Relaxed structures from a DFT study of Te on As's site at the As core of the 90° Shockley partial in GaAs (F-43m)

They can include metastable forms and reference structures, such as a clean host or a free molecule. Learned potentials proposed many of the starting structures, and made any amorphous part.

The defect in the dipole's cell (As287Ga288Te, charge +1), relaxed in r2SCAN:
576
Lattice="19.6274 -19.6999 0.0151 21.968 19.6999 -0.0305 0 0 16.0337" pbc="T T T"
Ga 22.734 -15.995 0.009
As 15.694 -13.501 0.01
As 22.629 -13.539 0.006
Ga 18.028 -12.688 0.01
As 10.977 -10.239 0.022
As 17.978 -10.235 0.007
Ga 20.301 -9.426 0.005
As 20.329 -6.97 0.005
As 27.2 -6.993 -0.001
Ga 22.646 -6.15 0.002
Ga 29.503 -6.208 0.018
Ga 8.594 -6.11 0.017
Ga 15.707 -6.137 0
As 8.504 -3.656 0.016
As 22.766 -3.691 0
As 29.557 -3.747 0.012
Ga 3.813 -2.866 0.013
Ga 18.193 -2.868 0
Ga 25.084 -2.864 -0.007
As 18.536 -0.424 0
Ga 1.115 0.415 0.02
Te 35.429 2.822 0.017
As 21.14 2.87 -0.004
Ga 16.641 3.747 -0.001
Ga 23.467 3.709 -0.006
As 30.584 6.121 0.03
As 16.71 6.182 0.005
As 23.578 6.163 -0.003
Ga 19.002 6.987 -0.002
Ga 25.904 6.981 0.002
Ga 32.912 6.978 0
As 12.133 9.405 -0.014
As 19.022 9.434 0.002
As 25.943 9.441 -0.002
Ga 14.429 10.196 0.025
Ga 21.318 10.26 -0.007
Ga 28.266 10.268 0.01
As 21.281 12.715 -0.01
As 28.245 12.73 -0.007
Ga 16.687 13.454 -0.01
Ga 23.583 13.541 -0.013
As 23.476 15.997 -0.023
Ga 18.869 16.758 -0.022
As 3.452 -0.415 0.076
Ga 7.911 0.398 0.057
Ga 30.56 3.645 0.078
As 14.403 12.637 0.068
Ga 31.866 -3.029 0.215
Ga 13.89 0.615 0.268
As 32.423 -0.63 0.725
Ga 11.646 0.607 1.301
As 34.704 -0.641 1.768
Ga 12.179 -6.045 1.942
As 12.243 -3.565 1.851
Ga 24.325 0.427 1.933
As 10.971 2.927 1.894
Ga 8.707 7.006 1.944
As 17.015 -16.821 2.041
Ga 19.323 -15.978 2.025
As 19.179 -13.528 2.013
As 26.048 -13.508 1.987
Ga 14.481 -12.734 2.031
Ga 21.489 -12.71 2.009
As 14.467 -10.256 2.008
As 21.445 -10.257 2.007
As 28.306 -10.263 1.988
Ga 30.615 -9.517 2
Ga 9.81 -9.376 2.031
Ga 16.807 -9.427 2.016
Ga 23.747 -9.432 2.006
As 30.602 -7.089 2.007
As 16.843 -6.961 2.019
As 23.771 -6.981 2.005
As 9.828 -6.889 2.016
Ga 19.182 -6.15 2.012
Ga 26.075 -6.177 2.001
As 5.026 -3.667 2.026
As 19.308 -3.691 2.016
As 26.165 -3.719 1.998
Ga 35.099 -3.065 2.016
Ga 21.644 -2.858 2.001
Ga 28.466 -2.937 2.014
Ga 14.688 -2.808 1.978
As 28.784 -0.476 1.95
As 21.973 -0.41 1.984
Ga 17.502 0.41 2.03
Ga 39.29 0.421 1.986
As 4.243 2.871 1.999
As 17.716 2.867 2.003
As 24.631 2.874 1.987
Ga 20.017 3.697 2.003
Ga 26.998 3.677 1.999
Ga 6.498 3.752 1.959
Ga 13.213 3.815 1.967
As 27.08 6.144 2.001
As 34.085 6.124 2.011
As 13.27 6.234 2
As 20.126 6.152 2.002
Ga 15.574 6.978 2.009
Ga 22.431 6.987 2.002
Ga 29.421 6.957 2.047
As 15.58 9.414 2.025
As 22.47 9.444 2.001
As 29.458 9.441 2.015
Ga 17.869 10.234 2.007
Ga 24.782 10.273 2.001
As 17.831 12.683 2.006
As 24.76 12.733 1.995
Ga 20.118 13.51 1.998
Ga 27.078 13.573 2.001
As 20.012 15.965 1.991
Ga 22.291 16.81 1.981
As 21.97 19.269 1.986
Ga 32.886 -6.318 2.114
Ga 7.347 -2.789 2.063
As 15.213 -0.4 2.059
Ga 4.653 0.424 2.064
As 32.845 -3.885 2.24
As 7.034 -0.337 2.201
As 31.644 2.776 2.151
Ga 34.006 3.659 2.199
Ga 31.026 0.378 2.468
As 11.757 -0.361 3.631
Ga 11.195 -2.748 3.912
As 38.077 -0.433 3.916
Ga 27.64 0.403 3.907
Ga 35.702 0.415 3.892
Ga 9.861 3.798 3.922
As 9.848 6.229 3.94
As 20.455 -16.824 4.026
Ga 22.747 -15.992 4.023
As 15.683 -13.53 4.023
As 22.624 -13.543 4.014
Ga 18.013 -12.709 4.016
Ga 24.917 -12.722 4.007
As 17.976 -10.254 4.013
As 24.868 -10.276 4.008
As 10.975 -10.239 4.033
Ga 27.163 -9.482 3.997
Ga 13.305 -9.378 4.008
Ga 20.297 -9.437 4.011
As 20.33 -6.982 4.01
As 27.158 -7.047 4.005
As 13.325 -6.893 3.982
Ga 29.466 -6.34 4.011
Ga 22.643 -6.154 4.007
Ga 15.684 -6.105 4.021
Ga 8.671 -5.993 4.027
As 29.457 -3.923 4.002
As 36.237 -3.778 4.036
As 22.761 -3.698 4.003
As 15.781 -3.641 4.029
As 8.701 -3.489 4.03
Ga 3.788 -2.877 4.019
Ga 25.073 -2.877 3.999
Ga 18.163 -2.848 4.017
As 3.449 -0.422 4.017
As 25.344 -0.423 3.974
Ga 1.136 0.42 3.998
Ga 14.056 0.394 4.046
Ga 20.872 0.42 4.022
As 28.127 2.831 4.032
As 14.286 2.867 3.955
As 21.152 2.871 4.003
As 35.415 2.861 4.03
As 7.577 2.997 3.988
Ga 16.58 3.68 4.001
Ga 23.48 3.705 3.996
Ga 37.755 3.721 3.986
As 16.68 6.135 4.011
As 23.591 6.166 4
Ga 12.138 7.011 4.002
Ga 18.978 6.957 4.005
Ga 25.917 6.993 4.004
Ga 32.919 6.979 4.032
As 12.128 9.439 4.009
As 19.01 9.41 4.006
As 25.966 9.462 4.001
Ga 14.437 10.186 4.037
Ga 21.306 10.246 4.006
Ga 28.295 10.31 4.012
As 21.273 12.701 4.002
As 28.305 12.791 3.999
Ga 16.688 13.469 4.02
Ga 23.572 13.53 3.997
As 23.458 15.985 3.988
Ga 18.85 16.808 3.98
As 18.525 -0.406 4.074
As 30.584 6.109 4.079
As 14.421 12.617 4.078
Ga 31.666 -3.054 4.246
Ga 30.529 3.625 4.157
Ga 8.073 0.608 4.287
As 31.152 -0.647 4.78
Ga 10.312 0.598 5.325
As 28.847 -0.624 5.765
As 34.77 -0.483 5.928
Ga 39.255 0.42 5.931
As 10.943 2.92 5.904
As 16.959 -16.823 6.015
Ga 19.277 -15.992 6.02
As 19.165 -13.539 6.023
As 26.048 -13.505 6.025
Ga 14.505 -12.689 6.026
Ga 21.476 -12.721 6.02
As 21.434 -10.267 6.018
As 28.31 -10.263 6.001
As 14.486 -10.226 6.007
Ga 30.61 -9.489 6.029
Ga 9.809 -9.376 6.036
Ga 16.82 -9.418 6.016
Ga 23.737 -9.444 6.01
As 30.602 -7.058 6.038
As 16.857 -6.961 6.009
As 23.756 -6.995 6.013
As 9.826 -6.89 6.03
Ga 19.191 -6.15 6.013
Ga 26.06 -6.206 6.011
Ga 12.176 -6.046 6.007
As 26.125 -3.759 6.011
As 5.001 -3.697 6.014
As 19.318 -3.696 6.008
As 12.231 -3.562 6.004
Ga 28.422 -3.03 5.987
Ga 35.076 -2.951 6.019
Ga 21.653 -2.864 6.009
Ga 7.308 -2.808 6.013
As 21.987 -0.418 6.018
Ga 24.302 0.438 5.999
As 4.241 2.877 6.015
As 17.695 2.863 6.01
As 24.611 2.884 6.011
Ga 13.233 3.708 5.969
Ga 20.01 3.685 6.003
Ga 26.959 3.705 6.008
Ga 6.506 3.755 6.019
As 20.12 6.144 6.008
As 13.257 6.158 5.99
As 27.069 6.165 6.015
As 34.149 6.165 6.016
Ga 8.713 6.998 5.962
Ga 15.554 6.953 6.017
Ga 22.429 6.975 6.004
As 15.573 9.395 6.038
As 22.467 9.433 6.007
As 29.451 9.46 6.024
Ga 17.867 10.213 6.012
Ga 24.779 10.259 6.005
As 17.839 12.66 6.011
As 24.75 12.717 5.999
Ga 20.115 13.524 6.002
Ga 27.065 13.551 5.997
As 20.006 15.985 5.989
Ga 22.289 16.824 5.989
As 21.977 19.285 5.963
Ga 32.897 -6.3 6.092
Ga 14.643 -2.779 6.056
As 6.753 -0.4 6.094
Ga 4.474 0.415 6.055
Ga 17.326 0.418 6.071
Ga 34.221 3.703 6.063
Ga 29.407 6.986 6.054
As 32.866 -3.863 6.175
As 14.933 -0.331 6.197
As 31.898 2.829 6.155
Ga 32.545 0.447 6.463
As 10.202 -0.387 7.635
Ga 10.817 -2.772 7.912
As 25.504 -0.421 7.939
Ga 27.892 0.42 7.899
Ga 35.929 0.392 7.88
Ga 9.878 3.768 7.924
As 20.433 -16.825 8.025
Ga 22.728 -15.995 8.025
As 15.681 -13.526 8.027
As 22.627 -13.539 8.023
Ga 18.006 -12.703 8.027
Ga 24.911 -12.68 8.015
As 10.977 -10.24 8.039
As 17.972 -10.246 8.024
As 24.88 -10.237 8.016
Ga 13.312 -9.405 8.014
Ga 20.294 -9.432 8.022
Ga 27.185 -9.441 8.005
As 20.327 -6.974 8.022
As 27.201 -6.992 8.016
As 13.356 -6.937 7.99
Ga 22.644 -6.153 8.019
Ga 29.504 -6.206 8.035
Ga 8.592 -6.106 8.034
Ga 15.706 -6.136 8.017
As 36.228 -3.799 8.003
As 8.504 -3.653 8.033
As 15.834 -3.682 8.011
As 22.764 -3.693 8.017
As 29.56 -3.746 8.029
Ga 3.811 -2.864 8.03
Ga 18.193 -2.867 8.017
Ga 25.082 -2.865 8.01
As 18.535 -0.424 8.017
As 38.223 -0.437 7.963
Ga 1.109 0.416 8.037
Ga 20.853 0.421 8
As 35.444 2.829 8.023
As 7.635 2.878 7.998
As 21.137 2.87 8.013
As 28.176 2.86 7.984
As 14.36 2.997 8.006
Ga 16.641 3.747 8.016
Ga 23.462 3.709 8.011
Ga 37.756 3.719 8.003
As 30.594 6.114 8.048
As 9.843 6.202 7.96
As 16.71 6.182 8.021
As 23.576 6.163 8.014
Ga 12.14 6.974 7.991
Ga 19.002 6.987 8.014
Ga 25.902 6.982 8.019
Ga 32.928 6.974 8.018
As 12.133 9.406 8.003
As 19.023 9.433 8.019
As 25.943 9.441 8.015
Ga 14.429 10.197 8.042
Ga 21.317 10.262 8.01
Ga 28.265 10.27 8.027
As 21.28 12.718 8.006
As 28.245 12.732 8.01
Ga 16.686 13.456 8.006
Ga 23.582 13.544 8.004
As 23.473 15.999 7.994
Ga 18.848 16.796 7.995
As 3.448 -0.414 8.092
Ga 7.913 0.398 8.073
Ga 30.571 3.629 8.101
As 14.403 12.638 8.085
Ga 31.868 -3.021 8.232
Ga 13.89 0.616 8.285
As 32.426 -0.628 8.742
Ga 11.646 0.607 9.318
As 34.723 -0.621 9.754
As 12.243 -3.564 9.868
Ga 24.324 0.427 9.949
As 10.972 2.928 9.911
As 16.983 -16.815 10.025
Ga 19.293 -15.981 10.029
As 19.175 -13.53 10.026
As 26.049 -13.507 10.003
Ga 14.468 -12.732 10.026
Ga 21.484 -12.712 10.025
As 14.467 -10.254 10.024
As 21.443 -10.259 10.023
As 28.307 -10.261 10.004
Ga 30.616 -9.514 10.017
Ga 9.809 -9.372 10.042
Ga 16.805 -9.427 10.029
Ga 23.745 -9.433 10.023
As 30.605 -7.085 10.024
As 16.843 -6.962 10.035
As 23.77 -6.981 10.021
As 9.827 -6.885 10.031
Ga 19.181 -6.151 10.028
Ga 26.075 -6.177 10.017
Ga 12.179 -6.044 9.959
As 5.026 -3.667 10.041
As 19.308 -3.691 10.033
As 26.165 -3.719 10.015
Ga 35.103 -3.044 10.021
Ga 21.644 -2.858 10.018
Ga 28.467 -2.935 10.029
Ga 14.688 -2.807 9.995
As 28.788 -0.476 9.965
As 21.972 -0.41 10.001
Ga 17.502 0.41 10.048
Ga 39.276 0.431 9.982
As 4.245 2.872 10.011
As 17.715 2.867 10.021
As 24.628 2.874 10.003
Ga 34.139 3.585 10.006
Ga 20.016 3.697 10.02
Ga 26.993 3.677 10.01
Ga 6.5 3.753 9.974
Ga 13.214 3.815 9.985
As 27.08 6.145 10.016
As 34.096 6.085 10.009
As 13.271 6.234 10.017
As 20.125 6.152 10.019
Ga 8.707 7.007 9.96
Ga 15.574 6.978 10.026
Ga 22.43 6.987 10.019
As 15.581 9.415 10.041
As 22.47 9.444 10.016
As 29.458 9.441 10.03
Ga 17.869 10.233 10.023
Ga 24.782 10.274 10.017
As 17.832 12.681 10.021
As 24.76 12.734 10.011
Ga 20.115 13.519 10.011
Ga 27.077 13.574 10.017
As 20.006 15.975 9.998
Ga 22.286 16.814 9.996
As 21.959 19.272 10
Ga 32.889 -6.311 10.131
Ga 7.347 -2.788 10.079
As 15.213 -0.399 10.076
Ga 4.653 0.424 10.078
As 31.697 2.776 10.15
Ga 29.424 6.956 10.054
As 7.034 -0.337 10.217
As 32.853 -3.877 10.255
Ga 31.028 0.398 10.467
As 11.757 -0.361 11.648
Ga 11.195 -2.748 11.929
As 38.077 -0.433 11.925
Ga 27.641 0.403 11.918
Ga 35.696 0.408 11.884
Ga 9.861 3.798 11.939
As 20.456 -16.825 12.022
Ga 22.747 -15.992 12.032
As 15.682 -13.532 12.023
As 22.625 -13.543 12.028
Ga 18.012 -12.71 12.028
Ga 24.917 -12.722 12.022
As 17.975 -10.255 12.028
As 24.868 -10.276 12.023
As 10.976 -10.24 12.038
Ga 27.163 -9.482 12.013
Ga 13.305 -9.378 12.019
Ga 20.297 -9.438 12.027
As 20.33 -6.982 12.026
As 27.158 -7.047 12.021
As 13.325 -6.893 11.999
Ga 29.466 -6.34 12.027
Ga 22.643 -6.154 12.023
Ga 15.684 -6.105 12.036
Ga 8.671 -5.994 12.043
As 29.458 -3.923 12.017
As 36.239 -3.78 12.04
As 22.761 -3.698 12.019
As 15.781 -3.641 12.046
As 8.701 -3.489 12.047
Ga 3.788 -2.878 12.033
Ga 25.073 -2.877 12.014
Ga 18.163 -2.848 12.033
As 3.45 -0.423 12.031
As 25.344 -0.423 11.989
Ga 1.137 0.42 12.004
Ga 20.873 0.42 12.039
As 28.129 2.831 12.037
As 14.286 2.867 11.972
As 21.152 2.871 12.02
As 35.417 2.859 11.982
As 7.577 2.997 12.004
Ga 16.579 3.68 12.018
Ga 23.48 3.705 12.012
Ga 37.757 3.718 11.982
As 16.68 6.135 12.028
As 9.848 6.229 11.957
As 23.591 6.166 12.017
Ga 12.138 7.011 12.019
Ga 18.978 6.957 12.022
Ga 25.917 6.993 12.017
Ga 32.921 6.977 12.005
As 12.128 9.439 12.025
As 19.01 9.41 12.023
As 25.966 9.462 12.017
Ga 21.306 10.245 12.02
Ga 28.294 10.31 12.025
As 21.273 12.701 12.013
As 28.305 12.792 12.015
Ga 16.688 13.467 12.032
Ga 23.573 13.53 12.012
As 23.459 15.985 12
Ga 18.852 16.808 11.995
As 18.525 -0.406 12.092
Ga 14.056 0.394 12.063
Ga 30.532 3.623 12.125
As 30.585 6.108 12.086
Ga 14.437 10.186 12.053
As 14.421 12.616 12.094
Ga 31.667 -3.052 12.258
Ga 8.073 0.608 12.304
As 31.148 -0.645 12.784
Ga 10.312 0.598 13.343
As 28.848 -0.623 13.778
As 34.753 -0.507 13.916
Ga 39.273 0.406 13.925
As 10.942 2.92 13.921
Ga 34.111 3.768 13.883
As 16.997 -16.832 13.996
Ga 19.311 -15.989 14.024
As 19.17 -13.536 14.035
As 26.047 -13.506 14.041
Ga 14.519 -12.692 14.021
Ga 21.482 -12.719 14.035
As 21.436 -10.265 14.034
As 28.308 -10.264 14.018
As 14.486 -10.228 14.022
Ga 30.609 -9.492 14.046
Ga 9.81 -9.381 14.046
Ga 16.822 -9.417 14.029
Ga 23.739 -9.443 14.026
As 16.857 -6.961 14.026
As 23.757 -6.994 14.029
As 9.827 -6.894 14.045
Ga 26.061 -6.206 14.027
Ga 19.192 -6.15 14.029
Ga 12.176 -6.047 14.023
As 26.126 -3.758 14.027
As 5.001 -3.698 14.03
As 19.319 -3.696 14.025
As 12.231 -3.563 14.021
Ga 28.423 -3.029 14.001
Ga 35.073 -2.981 14.023
Ga 21.654 -2.864 14.026
Ga 7.308 -2.809 14.03
As 21.989 -0.417 14.034
Ga 24.304 0.439 14.014
As 4.239 2.877 14.028
As 17.695 2.863 14.028
As 24.615 2.884 14.025
Ga 13.232 3.708 13.986
Ga 20.01 3.686 14.021
Ga 26.964 3.705 14.018
Ga 6.505 3.755 14.034
As 20.121 6.145 14.025
As 13.257 6.158 14.007
As 27.069 6.165 14.029
As 34.142 6.203 14.016
Ga 8.712 6.997 13.978
Ga 15.554 6.952 14.033
Ga 22.429 6.975 14.021
As 22.467 9.433 14.022
As 29.451 9.459 14.038
Ga 17.866 10.213 14.028
Ga 24.779 10.259 14.021
As 17.839 12.661 14.026
As 24.75 12.717 14.015
Ga 20.119 13.515 14.015
Ga 27.065 13.55 14.013
As 20.014 15.974 13.997
Ga 22.295 16.819 14.003
As 21.991 19.281 13.976
As 30.599 -7.061 14.055
Ga 32.894 -6.307 14.109
Ga 14.643 -2.78 14.072
As 6.753 -0.401 14.11
Ga 4.475 0.414 14.069
Ga 17.326 0.418 14.088
Ga 29.405 6.986 14.059
As 15.573 9.395 14.054
As 32.858 -3.871 14.19
As 14.933 -0.332 14.214
As 31.86 2.814 14.151
Ga 32.537 0.434 14.476
As 10.201 -0.388 15.652
Ga 10.817 -2.773 15.929
Ga 35.971 0.152 15.889
Ga 27.896 0.417 15.914
Ga 9.876 3.767 15.941
As 20.44 -16.826 16.042
Ga 16.005 -15.924 16.043
Ga 24.912 -12.68 16.032
As 24.881 -10.237 16.032
Ga 13.314 -9.408 16.031
Ga 27.185 -9.441 16.021
As 13.356 -6.939 16.007
As 36.23 -3.798 16.022
As 15.834 -3.683 16.028
As 38.291 -0.469 15.978
As 25.506 -0.42 15.955
Ga 20.854 0.421 16.017
As 7.632 2.877 16.015
As 28.174 2.859 16
As 14.36 2.997 16.023
As 9.842 6.201 15.977
Ga 12.14 6.973 16.008
